Relaxed point defects in KC (I41/acd)

Each is one defect in a periodic cell, named by the atoms that it adds and removes. Nearby atoms may have rearranged, and its site needn't be the most stable one. Unless it was free, the lattice is the bulk crystal's, which may come from another functional.

One interstitial K atom (C64K65, charge +1), loosely relaxed in r2SCAN:
129
Lattice="-15.2126 0 0 0 -15.2126 0 -7.6063 -7.6063 14.544" pbc="T T T"
K -13.293 -14.759 0.004
K -5.683 -14.77 0.02
K -9.518 -11.862 0.01
K -1.904 -11.853 0.021
K -13.289 -10.98 0.009
K -5.7 -10.965 0.003
K -9.54 -8.06 0.005
K -13.309 -7.163 0.006
K -9.503 -4.251 0
K -9.522 -0.43 0.007
C -15.67 -13.767 1.827
C -8.029 -13.75 1.822
C -14.782 -12.874 1.828
C -7.14 -12.858 1.822
C -10.976 -9.921 1.842
C -3.434 -9.858 1.841
C -11.868 -9.031 1.843
C -4.179 -8.842 1.782
C -7.936 -6.059 1.808
C -14.874 -5.347 1.809
C -3.414 -2.579 1.762
C -10.951 -2.375 1.827
C -4.154 -1.562 1.84
C -11.843 -1.486 1.827
C -15.886 -6.097 1.876
K -3.795 -5.707 1.866
C -6.919 -5.317 1.877
K -13.735 -15.199 3.645
K -9.973 -15.196 3.646
K -2.344 -15.218 3.648
K -9.083 -11.424 3.648
K -5.256 -11.419 3.645
K -9.94 -7.582 3.635
K -12.86 -3.818 3.634
K -6.163 -15.176 3.651
K -16.653 -11.457 3.664
K -12.864 -11.4 3.658
K -6.216 -7.689 3.668
K -13.757 -7.586 3.67
K -9.057 -3.801 3.65
K -16.591 -3.72 3.663
K -2.246 -7.816 3.817
K -5.351 -3.593 3.805
C -4.25 -6.143 5.288
C -3.356 -5.256 5.282
C -4.251 -13.763 5.445
C -3.362 -12.871 5.445
C -11.842 -6.139 5.443
C -10.95 -5.249 5.442
C -14.738 -17.544 5.464
C -7.22 -17.496 5.503
C -15.63 -16.655 5.463
C -8.109 -16.604 5.493
C -11.865 -13.745 5.472
C -10.974 -12.854 5.472
C -14.751 -10.01 5.518
C -7.176 -9.972 5.462
C -15.594 -9.076 5.537
C -8.068 -9.082 5.463
K -17.1 -18.563 7.256
K -9.524 -18.547 7.291
K -13.306 -15.647 7.299
K -5.729 -15.636 7.305
K -17.104 -14.763 7.274
K -9.538 -14.736 7.313
K -13.301 -11.867 7.319
K -5.721 -11.865 7.279
K -17.108 -10.985 7.31
K -9.515 -10.961 7.299
K -5.706 -8.057 7.257
K -13.289 -8.046 7.299
K -9.512 -7.163 7.277
K -17.11 -7.13 7.29
K -5.718 -4.255 7.264
K -13.285 -4.235 7.287
C -19.466 -17.573 9.053
C -11.853 -17.548 9.132
C -18.578 -16.68 9.055
C -10.964 -16.655 9.134
C -14.77 -13.761 9.134
C -7.169 -13.749 9.134
C -15.663 -12.873 9.133
C -8.062 -12.86 9.135
C -19.458 -9.942 9.066
C -11.85 -9.948 9.128
C -10.96 -9.056 9.126
C -18.57 -9.049 9.067
C -14.763 -6.137 9.077
C -7.15 -6.143 9.059
C -8.042 -5.254 9.062
C -15.655 -5.248 9.074
K -17.576 -19.031 10.885
K -13.762 -19.028 10.914
K -9.941 -19.032 10.911
K -6.141 -19.019 10.892
K -20.462 -15.223 10.915
K -16.695 -15.234 10.894
K -12.865 -15.214 10.913
K -9.053 -15.219 10.934
K -17.57 -11.394 10.923
K -13.769 -11.397 10.923
K -9.963 -11.392 10.912
K -6.129 -11.395 10.894
K -20.453 -7.579 10.884
K -16.668 -7.594 10.903
K -12.864 -7.586 10.919
K -9.044 -7.578 10.904
C -18.566 -21.357 12.726
C -19.457 -20.467 12.726
C -15.712 -17.606 12.706
C -8.028 -17.584 12.73
C -14.82 -16.717 12.696
C -7.139 -16.692 12.73
C -15.671 -9.928 12.731
C -8 -9.901 12.686
C -14.782 -9.036 12.731
C -7.109 -9.012 12.696
C -10.955 -21.36 12.761
C -11.844 -20.468 12.761
C -18.569 -13.76 12.752
C -19.461 -12.87 12.752
C -10.964 -13.753 12.883
C -11.86 -12.868 12.864
K -13.49 -14.852 14.384
K -9.317 -11.774 14.377
K -9.435 -15.727 14.516
K -20.884 -10.955 14.54
K -13.376 -10.904 14.512
K -9.502 -8.052 14.542
